Relaxed structures: amorphous SiO2/HfO2 with an oxide layer of 75% Na and 25% Al

Each slab has the added oxide between SiO2 below and HfO2 above. Learned potentials melted, quenched and relaxed it. DFT then relaxed only its middle, for up to 12 steps.

A slab (Al2Hf24Na6O102Si24), relaxed in r2SCAN:
158
Lattice="10.5 0 0 0 10.5 0 0 0 28" pbc="T T F"
O 6.974 1.133 5.054
O 4.211 0.313 5.234
O 9.504 0.503 5.244
O 8.792 3.213 5.244
O 1.548 0.157 5.278
Si 8.408 1.641 5.643
O 10.424 8.464 5.772
Si 5.689 0.572 5.904
O 9.564 5.928 5.892
Si 0.152 10.073 5.937
Si 2.854 0.858 5.95
O 3.076 2.492 6.025
Si 8.686 4.574 6.189
O 7.142 5.053 6.17
O 6.045 9.573 6.399
Si 9.586 7.378 6.669
O 4.683 4.481 6.787
O 8.088 7.968 6.768
O 5.433 1.809 6.941
Si 4.251 2.934 7.087
Si 5.97 5.375 7.234
O 8.391 1.663 7.277
O 5.741 6.997 7.313
Si 6.633 8.383 7.311
O 2.651 0.529 7.56
O 0.504 2.255 7.615
O 0.215 10.229 7.573
O 9.149 4.119 7.683
Si 9.465 2.589 8.079
Si 1.196 0.878 8.194
O 10.138 7.206 8.202
O 3.826 2.789 8.626
O 6.43 4.784 8.67
O 6.766 9.087 8.754
O 2.985 5.419 9.199
O 2.039 7.913 9.345
Si 0.43 7.587 9.523
Na 3.775 0.616 9.621
O 9.712 2.494 9.686
Si 3.281 3.909 9.707
O 1.315 0.943 9.804
Si 2.398 6.54 10.248
O 1.893 3.369 10.317
Si 6.1 4.661 10.265
O 10.236 8.784 10.31
Si 6.651 9.522 10.346
O 0.725 6.254 10.449
O 5.581 0.147 10.516
Si 0.623 2.3 10.568
O 4.617 4.04 10.599
O 7.191 3.627 10.926
O 8.142 10.139 10.896
O 6.272 6.055 11.031
O 6.497 8.31 11.38
Si 9.283 9.2 11.55
O 3.07 6.772 11.632
Na 6.798 1.429 11.796
O 0.315 2.343 12.082
Si 7.162 6.985 12.171
O 8.73 7.795 12.264
Na 2.197 8.799 12.285
Si 7.318 4.14 12.495
Na 0.355 4.695 12.471
O 8.085 5.543 12.579
O 10.169 9.678 12.801
O 5.81 4.281 13.002
Na 4.362 6.003 13.225
O 7.973 2.868 13.314
O 4.944 1.531 13.362
O 6.478 7.253 13.719
O 3.477 9.757 13.776
Na 10.266 1.307 13.925
Al 4.966 3.171 14.027
Si 4.747 0.178 14.194
Hf 9.896 8.031 14.183
O 6.096 9.801 14.289
O 3.513 3.991 14.372
O 10.139 6.071 14.423
O 1.294 8.398 14.534
Si 6.725 8.411 14.888
Si 7.705 2.883 14.964
O 8.308 8.697 15.04
O 0.775 3.842 15.121
O 6.153 3.056 15.303
O 8.553 4.19 15.415
Si 10.031 4.832 15.479
Hf 2.398 9.655 15.521
O 8.32 1.532 15.592
O 4.228 0.499 15.737
O 1.165 0.649 15.665
Al 2.446 4.027 15.679
O 6.171 8.086 16.394
O 2.548 5.339 16.847
O 2.873 2.811 17.008
O 10.23 5.397 16.992
O 10.281 8.067 16.986
O 2.712 8.242 17.004
O 9.928 2.765 17.323
Hf 1.089 1.587 17.46
Hf 1.239 6.739 17.523
Hf 4.535 1.344 17.59
Hf 8.363 1.345 17.615
O 6.419 2.117 17.652
O 2.635 0.334 18.021
O 7.849 9.951 18.017
O 10.195 0.337 18.209
Hf 6.4 8.526 18.353
O 5.025 10.095 18.379
O 4.78 4.934 18.576
O 8.02 4.961 18.599
Hf 9.678 8.947 18.628
Hf 2.942 4.164 18.736
Hf 6.418 3.873 18.804
Hf 9.848 4.176 18.767
Hf 3.177 9.054 18.797
O 1.188 5.35 19.058
O 4.422 2.52 19.236
O 1.263 2.719 19.195
O 4.67 7.754 19.206
O 8.115 7.756 19.199
O 1.215 8.077 19.174
O 8.294 2.53 19.282
O 2.908 3.785 20.864
O 6.419 3.783 20.867
O 9.916 3.785 20.867
O 2.912 9.033 20.859
O 6.42 9.033 20.861
O 9.915 9.034 20.86
O 2.91 1.256 21.059
O 6.416 1.255 21.056
O 9.913 1.257 21.061
O 2.914 6.505 21.059
O 6.412 6.503 21.055
O 9.911 6.504 21.06
Hf 4.663 2.37 21.343
Hf 8.165 2.374 21.348
Hf 1.162 7.619 21.341
Hf 4.664 7.62 21.344
Hf 8.163 7.621 21.342
Hf 1.162 2.372 21.35
Hf 6.413 5.036 22.45
Hf 2.912 10.281 22.446
Hf 6.415 10.284 22.446
Hf 9.912 10.281 22.447
Hf 2.911 5.033 22.451
Hf 9.912 5.034 22.453
O 1.165 3.738 22.827
O 4.66 3.739 22.815
O 8.168 3.739 22.825
O 1.165 8.984 22.816
O 4.664 8.988 22.814
O 8.166 8.988 22.817
O 1.162 0.927 22.877
O 4.663 0.929 22.868
O 8.162 0.931 22.875
O 1.161 6.181 22.874
O 4.664 6.181 22.877
O 8.159 6.182 22.873

A slab (Al2Hf24Na6O102Si24), relaxed in r2SCAN:
158
Lattice="10.5 0 0 0 10.5 0 0 0 28" pbc="T T F"
O 3.003 5.303 5.074
O 2.218 7.992 5.108
O 0.328 6.162 5.307
O 0.389 10.054 5.344
O 3.007 0.001 5.637
O 3.948 2.685 5.628
Si 1.937 6.441 5.612
O 8.006 0.011 5.765
O 9.13 8.247 5.833
Si 4.059 4.326 5.92
O 5.602 4.932 5.854
Si 1.809 9.397 5.87
O 8.254 5.712 6.072
Si 9.46 9.825 6.128
Si 9.542 6.713 6.185
Si 3.913 1.186 6.347
O 5.473 0.71 6.503
Si 6.841 5.403 6.852
Si 6.946 0.243 7.009
O 2.064 6.485 7.237
O 3.537 4.511 7.401
O 1.465 8.93 7.432
O 9.767 10.467 7.618
O 6.519 6.773 7.675
O 10.076 6.903 7.712
O 3.166 1.264 7.792
O 7.048 4.171 7.907
O 6.835 9.361 7.879
O 7.665 1.368 7.96
Si 1.074 7.456 8.073
Si 9.141 1.09 8.634
Si 6.793 7.977 8.734
O 10.055 2.446 8.87
Si 3.374 4.899 9.001
Si 6.154 3.463 9.216
Si 3.643 1.313 9.345
O 5.124 2.113 9.262
O 1.85 4.168 9.403
O 5.371 8.23 9.482
O 4.907 4.51 9.565
O 3.178 6.353 9.662
O 1.007 7.32 9.662
O 7.985 7.813 9.741
Si 0.909 2.862 9.809
Na 9.353 6.189 9.823
O 2.175 1.808 10.042
O 3.953 10.392 10.044
O 8.849 0.879 10.238
O 7.454 3.21 10.242
Si 4.9 9.191 10.669
Si 2.26 7.304 10.773
Si 8.685 2.364 11.029
O 10.29 3.129 11.068
O 3.804 8.052 11.341
O 1.466 8.62 11.528
Na 8.13 9.454 11.464
O 5.841 9.613 11.844
O 2.412 6.303 12.13
O 8.22 2.06 12.5
O 5.005 5.919 12.736
Si 3.824 7.012 12.672
Si 1.03 9.389 12.852
O 1.904 0.285 13.065
Na 1.1 4.211 13.104
O 9.967 9.776 13.059
Na 4.422 10.31 13.555
O 0.039 2.181 13.876
O 4.912 3.467 14.04
O 3.738 7.963 13.952
Al 8.83 1.841 14.121
Si 5.228 5.019 14.116
Si 1.343 1.317 14.249
O 1.169 8.477 14.226
O 6.82 5.265 14.483
O 2.446 2.428 14.585
O 9.06 7.499 14.683
O 0.889 5.83 14.845
Na 6.749 7.566 14.906
O 8.581 0.342 15.11
Hf 9.928 9.293 15.149
O 8.096 2.986 15.189
O 4.253 5.752 15.202
Al 4.077 2.526 15.281
O 0.95 0.294 15.463
O 4.73 0.906 15.492
Si 9.995 6.409 15.484
Hf 2.451 7.335 15.477
Si 7.632 4.428 15.667
O 9.018 5.239 16.006
Na 1.597 4.093 16.13
O 0.145 7.385 16.633
O 3.803 3.552 16.73
O 2.524 8.884 16.703
O 6.576 4.395 16.898
O 6.075 7.04 16.952
Hf 8.309 0.765 17.224
O 6.6 1.821 17.216
O 10.146 1.802 17.205
O 2.974 6.438 17.234
Hf 4.788 5.486 17.339
O 9.74 9.666 17.282
Hf 5.032 0.455 17.435
O 3.013 1.175 17.453
O 6.911 9.776 17.518
Hf 1.22 0.321 17.572
O 1.406 3.953 18.341
O 4.592 9.27 18.49
Hf 3.126 2.884 18.643
Hf 2.949 7.994 18.61
Hf 10.215 8 18.645
Hf 6.394 8.087 18.563
Hf 6.679 3.162 18.736
Hf 10.166 3.074 18.779
O 8.457 4.074 18.755
O 4.856 4.168 18.918
O 1.292 9.341 18.91
O 8.316 7.375 18.991
O 8.341 1.498 19.145
O 4.89 1.605 19.138
O 4.755 6.801 19.12
O 1.26 1.574 19.219
O 1.232 6.825 19.176
O 3.058 2.764 20.807
O 6.555 2.765 20.804
O 10.057 2.767 20.804
O 3.059 8.012 20.791
O 6.562 8.015 20.79
O 10.065 8.012 20.788
O 3.06 0.237 20.995
O 6.559 0.239 20.998
O 10.062 0.239 20.992
O 3.062 5.483 20.99
O 6.56 5.486 20.983
O 10.061 5.485 20.988
Hf 1.31 1.353 21.286
Hf 4.809 1.354 21.291
Hf 8.311 1.354 21.288
Hf 1.312 6.6 21.271
Hf 4.811 6.601 21.269
Hf 8.311 6.603 21.269
Hf 3.061 4.018 22.389
Hf 6.56 4.021 22.384
Hf 10.059 4.019 22.386
Hf 3.06 9.261 22.378
Hf 6.561 9.263 22.38
Hf 10.062 9.262 22.376
O 1.31 7.964 22.746
O 4.814 7.969 22.742
O 8.313 7.97 22.742
O 1.306 2.719 22.761
O 4.812 2.723 22.764
O 8.308 2.724 22.76
O 1.311 5.162 22.804
O 4.812 5.167 22.805
O 8.307 5.168 22.803
O 1.31 10.406 22.808
O 4.807 10.41 22.813
O 8.313 10.411 22.808

A slab (Al2Hf24Na6O102Si24), relaxed in r2SCAN:
158
Lattice="10.5 0 0 0 10.5 0 0 0 28" pbc="T T F"
O 5.545 3.432 5.223
O 0.218 3.483 5.218
O 7.656 1.917 5.292
O 2.867 2.865 5.256
O 0.972 0.906 5.355
O 0.403 8.743 5.412
O 8.999 10.304 5.411
O 10.279 6.094 5.529
O 8.203 4.44 5.628
Si 1.363 2.436 5.745
Si 7.058 3.302 5.84
O 2.228 7.192 5.941
Si 0.024 10.211 5.933
Si 9.795 4.607 5.979
Si 4.264 2.882 6.103
Si 7.805 0.562 6.156
Si 0.621 7.326 6.152
O 6.435 10.212 6.152
O 4.045 9.175 6.402
O 4.459 1.349 6.631
Si 5.028 10.358 6.935
Si 3.308 7.849 6.95
O 4.31 6.599 7.24
O 1.403 2.57 7.367
O 6.815 3.069 7.411
O 4.238 3.925 7.36
O 10.083 4.404 7.59
O 0.079 10.281 7.57
O 8.265 0.832 7.702
O 0.199 7.421 7.736
O 2.075 5.135 7.772
Si 3.682 5.298 7.994
Si 1.043 3.939 8.166
O 2.537 8.238 8.339
O 5.268 10.115 8.514
Si 9.358 0.05 8.623
Si 6.663 3.293 8.979
Si 1.151 7.747 8.987
O 8.872 9.09 9.161
O 6.6 4.866 9.296
O 3.892 5.563 9.574
O 5.403 2.507 9.685
O 7.988 2.723 9.72
O 1.106 6.297 9.744
O 0.795 3.862 9.789
O 9.9 0.801 9.951
O 4.646 8.178 10.136
Si 5.331 9.634 10.052
O 7.456 7.094 10.15
O 9.033 5.301 10.37
O 1.07 8.476 10.442
Si 0.083 5.208 10.482
Si 8.061 8.522 10.454
O 6.836 9.563 10.634
Si 7.232 5.544 10.66
Si 4.394 6.67 10.671
O 4.646 0.301 10.964
Si 5.285 1.8 11.166
Si 7.925 2.804 11.335
Na 2.45 3.525 11.442
Si 10.425 1.211 11.466
O 5.66 6.062 11.455
O 1.411 1.653 11.617
Si 1.438 7.211 11.563
O 3.063 6.89 11.662
O 6.79 1.728 11.806
O 7.387 4.279 11.802
O 8.941 8.361 11.813
O 0.688 5.717 11.935
O 9.348 2.399 11.98
O 4.371 2.641 12.175
O 10.175 10.498 12.571
O 0.956 8.132 12.84
Si 10.002 8.93 12.9
Na 2.476 0.334 13.052
Na 4.346 6.735 13.582
Al 4.487 2.898 13.912
Na 8.229 3.068 14.228
O 4.155 4.604 14.386
O 9.598 8.659 14.445
O 3.388 1.732 14.601
O 6.034 2.877 14.771
O 5.131 8.3 15.005
O 1.496 10.281 15.307
O 8.994 1.326 15.424
O 7.527 5.256 15.394
O 2.313 7.482 15.38
Al 0.157 0.888 15.646
Na 7.415 8.334 15.616
Hf 5.691 4.546 15.726
Hf 0.621 8.378 15.813
Na 2.522 4.976 16.045
O 1.053 2.326 16.269
Hf 3.919 8.177 16.381
Hf 2.986 1.42 16.479
O 10.096 6.673 16.736
O 4.641 6.268 16.787
O 4.121 3.062 16.921
O 10.083 10.106 16.917
O 4.13 10.243 16.945
Hf 8.46 5.272 17.186
Hf 8.364 1.05 17.312
O 9.181 3.254 17.311
O 7.183 9.907 17.36
O 6.532 4.429 17.692
O 1.592 8.363 17.786
O 7.437 6.824 17.907
O 1.426 4.766 18.09
O 6.683 1.686 18.223
O 1.701 1.194 18.337
Hf 0.443 3.025 18.254
Hf 5.561 10.281 18.426
Hf 5.652 6.42 18.541
Hf 5.25 3.066 18.595
Hf 0.49 6.571 18.581
O 4.801 8.306 18.691
Hf 0.601 10.005 18.655
O 9.634 1.189 18.967
O 9.558 5.131 19.036
O 4.336 1.314 19.107
O 9.914 8.323 19.148
O 4.444 4.862 19.159
O 0.386 3.094 20.692
O 5.635 3.093 20.69
O 0.387 6.594 20.693
O 5.637 6.595 20.692
O 0.387 10.093 20.691
O 5.637 10.093 20.692
O 3.108 3.091 20.886
O 8.358 3.091 20.885
O 3.108 6.59 20.887
O 8.359 6.59 20.887
O 3.109 10.089 20.887
O 8.358 10.09 20.887
Hf 4.221 1.34 21.174
Hf 9.472 1.34 21.174
Hf 4.222 4.84 21.175
Hf 9.474 4.84 21.175
Hf 4.223 8.34 21.177
Hf 9.473 8.341 21.176
Hf 1.636 3.089 22.275
Hf 6.886 3.089 22.276
Hf 1.636 6.589 22.278
Hf 6.887 6.589 22.277
Hf 1.637 10.087 22.277
Hf 6.886 10.088 22.276
O 0.341 1.343 22.649
O 5.59 1.344 22.648
O 0.34 4.843 22.649
O 5.591 4.843 22.647
O 2.782 1.338 22.698
O 8.032 1.338 22.698
O 2.782 4.839 22.701
O 8.032 4.839 22.7
O 0.34 8.344 22.651
O 2.781 8.336 22.7
O 5.59 8.343 22.651
O 8.031 8.338 22.699

A slab (Al2Hf24Na6O102Si24), relaxed in r2SCAN:
158
Lattice="10.5 0 0 0 10.5 0 0 0 28" pbc="T T F"
O 1.528 5.65 5.243
O 10.086 7.745 5.342
O 2.357 2.89 5.444
O 7.409 8.107 5.431
O 4.692 8.739 5.384
O 2.846 0.21 5.492
O 0.362 1.265 5.518
O 3.949 4.829 5.868
Si 0.961 7.053 5.925
O 2.122 8.178 5.863
O 8.904 10.155 5.912
Si 1.901 1.433 6.006
Si 2.369 4.428 5.998
O 8.444 2.309 6.144
Si 8.849 8.543 6.064
Si 3.306 9.261 6.09
O 6.804 4.389 6.157
Si 5.981 8.136 6.194
Si 9.491 1.085 6.364
Si 5.364 5.053 6.638
O 5.612 6.641 6.678
Si 8.04 3.655 6.967
O 9.398 4.539 7.219
O 0.579 6.617 7.442
O 1.598 4.3 7.454
O 6.166 9.104 7.502
O 1.927 1.31 7.639
O 8.875 8.168 7.638
O 3.611 9.394 7.69
O 9.86 1.13 7.951
Si 0.256 5.11 7.957
O 5.057 4.369 8.069
O 7.438 3.297 8.444
Si 4.966 9.235 8.581
Si 0.757 1.27 8.755
Na 3.2 3.107 8.841
Si 6.129 3.807 9.186
Si 8.629 8.245 9.225
O 5.047 0.071 9.501
O 0.664 2.609 9.607
O 0.413 5.01 9.558
O 4.711 8.05 9.642
O 5.268 2.571 9.687
O 7.508 7.178 9.7
O 8.208 9.724 9.695
O 10.018 7.686 9.775
O 0.969 0.127 9.873
O 2.121 7.774 9.998
O 6.643 4.85 10.234
Si 5.363 1.222 10.594
Si 0.905 3.837 10.632
Si 0.729 7.655 10.802
Si 3.542 7.825 10.782
Si 7.346 6.134 10.918
O 2.484 3.586 11.005
O 6.85 1.018 11.155
Si 8.004 10.324 11.232
O 3.803 6.326 11.325
Si 0.453 0.004 11.454
O 9.44 0.588 11.547
O 8.718 5.773 11.632
O 4.213 1.581 11.701
O 0.785 6.372 11.759
O 0.492 8.905 11.795
O 0.023 3.965 11.968
O 4.845 4.087 12.014
O 3.498 8.889 11.988
O 6.27 6.503 12.061
Si 3.583 3.054 12.173
Si 4.874 5.681 12.347
O 7.615 9.231 12.273
Si 10.096 5.5 12.456
O 1.466 0.503 12.575
Na 5.61 8.563 13.107
Al 2.399 9.537 13.295
O 3.024 3.141 13.654
O 4.629 5.94 13.886
O 9.995 5.873 13.978
Na 8.253 9.807 14.377
O 1.926 8.294 14.502
O 3.169 10.459 14.534
Na 5.047 1.103 14.778
Na 1.548 1.675 14.756
O 2.065 5.653 15.019
Na 8.05 6.966 14.953
O 6.177 9.145 15.047
Hf 3.687 4.668 15.074
Al 0.732 6.92 15.056
O 9.961 8.289 15.315
O 5.311 3.271 15.433
Hf 2.721 9.392 16.216
O 1.005 0.124 16.593
O 0.131 5.931 16.553
O 8.042 0.064 16.694
O 7.766 5.401 16.675
O 4.457 0.124 16.753
O 4.583 5.3 16.764
O 7.888 8.112 16.91
Hf 6.049 9.177 16.947
Hf 6.241 3.981 17.027
Hf 9.568 4.288 17.013
O 4.115 8.084 16.999
O 0.278 2.793 17.109
O 8.069 2.895 17.114
Hf 9.718 9.161 17.064
O 1.342 8.191 17.28
O 2.806 2.418 17.86
Hf 1.118 1.327 18.209
Hf 7.786 1.236 18.257
O 5.927 2.47 18.288
Hf 0.813 6.64 18.333
Hf 4.443 6.553 18.299
Hf 7.81 6.731 18.332
Hf 4.288 1.267 18.357
O 6.089 7.754 18.545
O 9.628 7.813 18.625
O 9.681 0.312 18.723
O 2.652 0.001 18.835
O 9.622 5.145 18.792
O 6.154 5.252 18.79
O 2.602 5.753 18.768
O 6.219 10.487 18.758
O 0.893 6.497 20.45
O 4.392 6.498 20.447
O 7.891 6.5 20.449
O 0.89 1.249 20.45
O 4.391 1.248 20.452
O 7.893 1.251 20.451
O 0.896 3.972 20.646
O 4.394 3.971 20.647
O 7.894 3.973 20.645
O 0.898 9.223 20.648
O 4.394 9.221 20.647
O 7.894 9.223 20.646
Hf 2.645 5.086 20.934
Hf 6.144 5.087 20.933
Hf 9.645 5.087 20.932
Hf 2.647 10.337 20.937
Hf 6.144 10.337 20.936
Hf 9.646 10.336 20.934
Hf 0.894 2.5 22.035
Hf 4.394 2.501 22.036
Hf 7.895 2.501 22.035
Hf 0.895 7.75 22.034
Hf 4.394 7.749 22.034
Hf 7.893 7.751 22.034
O 2.642 1.208 22.407
O 6.144 1.208 22.407
O 9.645 1.204 22.407
O 2.646 6.458 22.404
O 6.143 6.457 22.404
O 9.643 6.455 22.404
O 2.645 3.649 22.464
O 6.145 3.649 22.461
O 9.645 3.646 22.457
O 2.645 8.898 22.466
O 6.144 8.898 22.462
O 9.645 8.895 22.457

A slab (Al2Hf24Na6O102Si24), relaxed in r2SCAN:
158
Lattice="10.5 0 0 0 10.5 0 0 0 28" pbc="T T F"
O 2.196 9.582 5.097
O 3.457 1.497 5.237
O 4.907 9.695 5.256
O 2.229 6.995 5.382
O 3.56 4.339 5.48
O 10.252 8.343 5.613
Si 3.481 10.419 5.668
Si 1.383 8.343 5.816
O 7.583 8.795 5.867
Si 2.72 5.62 6.146
Si 3.714 2.834 6.166
Si 6.082 9.27 6.332
O 10.402 2.577 6.377
O 9.355 0.16 6.452
O 1.267 4.969 6.467
Si 9.071 9.065 6.524
O 5.261 2.635 6.687
O 6.335 0.138 7.148
Si 0.986 3.529 7.141
Si 9.438 1.567 7.233
O 5.471 8.047 7.196
O 2.467 2.821 7.263
O 3.37 10.364 7.308
O 7.912 2.169 7.386
O 3.667 6.087 7.393
O 1.453 8.596 7.422
Si 6.341 1.71 7.503
O 9.073 8.654 8.112
Si 4.519 7.212 8.205
Si 2.511 9.425 8.326
O 0.241 3.894 8.514
O 10.253 1.353 8.627
O 9.43 6.233 8.853
O 3.45 8.221 8.916
O 6.071 1.824 9.085
O 1.437 10.006 9.348
Si 9.134 7.704 9.407
Si 10.342 5.065 9.579
O 4.921 6.811 9.707
Si 0.787 0.922 9.824
O 7.623 7.662 9.973
O 6.312 9.882 10.108
O 2.248 1.619 10.192
O 1.179 5.801 10.167
O 10.37 8.038 10.437
Si 6.244 0.971 10.454
Si 4.007 8.183 10.664
O 3.556 9.823 10.848
O 9.636 4.464 10.919
Si 6.785 8.587 11.01
O 10.315 0.889 11.104
Si 3.352 0.909 11.249
O 4.896 1.447 11.236
Si 1.035 7.106 11.167
O 2.645 7.515 11.247
O 7.627 1.179 11.258
O 5.325 8.149 11.642
Na 3.635 5.236 11.905
Si 9.037 1.162 12.094
O 7.753 8.679 12.234
O 0.997 3.342 12.437
Si 9.996 3.925 12.443
O 2.729 1.321 12.67
O 8.991 2.674 12.689
O 0.666 6.887 12.682
O 9.25 0.18 13.34
Si 2.075 2.607 13.469
Na 2.653 8.178 13.623
O 3.141 3.786 13.698
O 9.611 4.892 13.677
O 4.144 6.508 13.722
Al 8.336 9.251 13.741
Na 5.855 7.806 13.95
Na 7.496 3.733 14.272
O 6.824 9.785 14.411
Hf 10.45 6.493 14.643
O 9.178 7.991 14.582
O 1.363 2.076 14.811
O 2.555 9.923 14.908
O 6.203 1.873 14.973
Hf 3.535 5.284 15.064
Na 0.395 10.306 15.128
O 1.821 6.772 15.171
Si 6.375 0.352 15.515
O 5.39 4.581 15.457
O 4.931 10.406 16.092
Al 5.596 3.019 16.174
Si 3.357 10.009 16.242
O 2.282 4.167 16.508
O 7.515 0.402 16.713
O 10.393 6.046 16.692
Hf 1.567 2.355 16.813
O 0.262 8.681 16.871
O 3.55 6.157 17.017
Na 8.689 7.491 16.969
O 6.664 8.288 16.952
O 3.406 8.564 17.015
O 4.144 2.653 17.092
O 7.11 3.198 17.127
O 10.261 3.336 17.135
O 0.046 0.869 17.256
Hf 1.647 7.267 17.314
O 2.728 0.557 17.384
Hf 8.777 1.891 17.628
Hf 5.065 7.475 17.639
Hf 3.39 4.557 18.373
Hf 10.197 4.865 18.429
O 8.405 5.736 18.397
O 5.352 5.667 18.538
Hf 7.074 9.711 18.577
Hf 10.438 9.684 18.57
Hf 6.947 4.48 18.724
O 1.617 5.659 18.694
O 5.664 0.613 18.77
Hf 4 1.467 18.795
O 2.165 2.867 18.907
O 8.693 0.534 19
O 8.807 8.542 19.019
O 1.519 8.446 19.062
O 5.085 3.231 19.216
O 8.753 3.296 19.151
O 5.421 8.508 19.193
O 0.027 9.744 20.746
O 3.524 9.743 20.746
O 7.026 9.744 20.748
O 0.028 4.496 20.764
O 3.527 4.495 20.765
O 7.029 4.497 20.764
O 0.028 7.218 20.947
O 3.529 7.218 20.949
O 7.028 7.218 20.948
O 0.029 1.973 20.955
O 3.532 1.97 20.954
O 7.031 1.973 20.956
Hf 1.778 8.335 21.231
Hf 5.279 8.335 21.23
Hf 8.779 8.334 21.231
Hf 1.78 3.087 21.25
Hf 5.28 3.087 21.251
Hf 8.779 3.088 21.25
Hf 0.029 0.498 22.334
Hf 3.53 0.496 22.334
Hf 7.03 0.498 22.335
Hf 0.028 5.754 22.344
Hf 3.528 5.755 22.345
Hf 7.028 5.755 22.345
O 1.776 4.462 22.719
O 5.278 4.463 22.719
O 8.777 4.462 22.72
O 1.78 9.71 22.699
O 5.277 9.709 22.698
O 8.781 9.707 22.699
O 1.78 1.648 22.77
O 5.282 1.647 22.773
O 8.78 1.647 22.772
O 1.777 6.904 22.764
O 5.278 6.905 22.766
O 8.778 6.904 22.766

A slab (Al2Hf24Na6O102Si24), relaxed in r2SCAN:
158
Lattice="10.5 0 0 0 10.5 0 0 0 28" pbc="T T F"
O 2.8 1.732 5.182
O 3.78 4.45 5.275
O 2.109 9.531 5.415
O 5.702 6.305 5.53
O 2.849 6.98 5.607
Si 4.111 5.93 5.926
Si 3.501 2.99 5.964
O 8.087 7.658 6
Si 2.239 0.499 6.113
O 0.204 7.961 6.313
Si 1.842 8.138 6.256
O 8.111 5.045 6.403
Si 7.133 6.383 6.402
O 0.777 1.049 6.539
O 4.866 2.257 6.454
O 9.102 10.183 6.518
O 8.94 2.442 6.827
Si 9.228 8.556 6.77
Si 9.775 1.052 7.127
O 2.535 3.349 7.229
O 3.264 0.193 7.394
Si 8.142 3.76 7.428
O 4.159 5.885 7.55
O 6.579 3.515 7.706
O 2.259 8.384 7.825
Si 5.511 2.351 7.929
O 6.653 6.576 7.945
O 4.837 8.443 7.959
Si 3.508 9.333 8.288
Si 5.133 6.892 8.393
O 8.918 8.432 8.361
O 6.283 1.079 8.574
O 9.939 0.973 8.747
Si 2.794 3.078 8.798
O 8.663 4.085 8.939
O 4.367 2.756 8.998
O 2.022 1.736 9.188
O 2.365 4.374 9.629
Si 0.585 1.413 9.797
O 4.854 6.65 9.928
O 3.344 9.643 9.871
Si 8.45 8.438 9.962
O 7.463 9.743 9.967
Si 6.569 0.536 10.053
Si 9.568 4.051 10.326
Na 6.697 5.137 10.327
O 0.075 2.819 10.355
O 7.169 1.932 10.584
O 0.085 5.302 10.623
O 7.794 7.129 10.551
O 0.861 0.309 10.916
Si 1.7 5.091 10.917
O 5.35 0.174 11.035
O 9.584 8.947 11.082
O 2.498 6.489 11.155
Si 4.019 9.842 11.348
Si 4.103 6.76 11.388
O 8.549 3.742 11.582
Si 10.151 10.249 11.845
O 9.15 1.034 11.933
Si 8.008 2.181 11.916
O 4.265 8.324 11.929
O 1.947 4.178 12.208
O 4.928 5.8 12.311
O 3.326 0.129 12.591
Na 6.863 7.022 12.647
O 7.074 1.932 13.177
O 0.176 10.009 13.349
O 3.411 2.579 13.724
Si 2.053 3.526 13.692
O 0.745 2.586 13.827
Si 3.544 0.961 14.012
Na 4.554 4.56 14.099
Al 0.42 0.963 14.41
O 8.155 3.818 14.431
Na 10.286 4.521 14.519
Al 7.809 2.13 14.724
O 4.896 0.497 14.752
O 2.134 4.749 14.754
Na 10.158 8.258 14.778
Na 4.096 8.653 14.765
O 2.17 0.574 14.899
O 6.164 5.783 14.928
O 9.203 1.065 14.956
O 8.865 6.179 15.047
Si 7.619 5.144 15.125
O 7.16 1.995 16.368
O 3.88 7.114 16.518
O 0.448 7.125 16.619
O 0.451 1.831 16.722
O 7.509 4.672 16.733
O 0.287 9.84 16.658
O 3.812 1.87 16.77
O 0.303 4.63 16.805
O 3.979 4.624 16.792
O 3.817 9.816 16.797
O 7.367 9.968 16.753
Hf 5.512 0.649 16.897
Hf 2.156 5.767 16.878
Hf 9.136 0.627 17.019
O 7.385 7.132 16.951
Hf 2.153 0.703 17.094
Hf 5.573 6.025 17.054
Hf 9.237 6.067 17.198
Hf 0.451 8.521 18.235
O 9.027 2.161 18.342
Hf 0.371 3.248 18.254
Hf 3.888 3.255 18.269
Hf 7.326 3.285 18.257
Hf 3.829 8.473 18.268
Hf 7.347 8.612 18.288
O 5.671 2.119 18.415
O 2.151 7.316 18.398
O 5.533 7.417 18.53
O 2.121 2.144 18.577
O 2.132 4.659 18.622
O 9.229 7.48 18.588
O 5.706 4.688 18.685
O 9.1 4.677 18.748
O 2.075 9.899 18.708
O 5.608 9.947 18.664
O 9.131 9.953 18.713
O 0.374 3.535 20.382
O 3.875 3.534 20.378
O 7.375 3.533 20.38
O 0.373 8.785 20.378
O 3.875 8.783 20.379
O 7.374 8.784 20.38
O 0.374 0.811 20.575
O 3.875 0.81 20.574
O 7.375 0.811 20.576
O 0.376 6.063 20.572
O 3.875 6.061 20.576
O 7.376 6.06 20.576
Hf 2.124 4.949 20.864
Hf 5.625 4.948 20.864
Hf 9.125 4.948 20.863
Hf 2.124 10.199 20.861
Hf 5.625 10.198 20.863
Hf 9.123 10.199 20.863
Hf 0.375 2.284 21.964
Hf 3.875 2.284 21.962
Hf 7.375 2.285 21.964
Hf 0.375 7.533 21.962
Hf 3.875 7.534 21.963
Hf 7.376 7.533 21.963
O 2.128 3.579 22.336
O 5.621 3.579 22.337
O 9.121 3.58 22.338
O 2.123 8.829 22.334
O 5.624 8.828 22.336
O 9.123 8.829 22.336
O 2.124 1.138 22.386
O 5.625 1.138 22.388
O 9.125 1.14 22.388
O 2.124 6.388 22.388
O 5.626 6.388 22.388
O 9.127 6.388 22.388
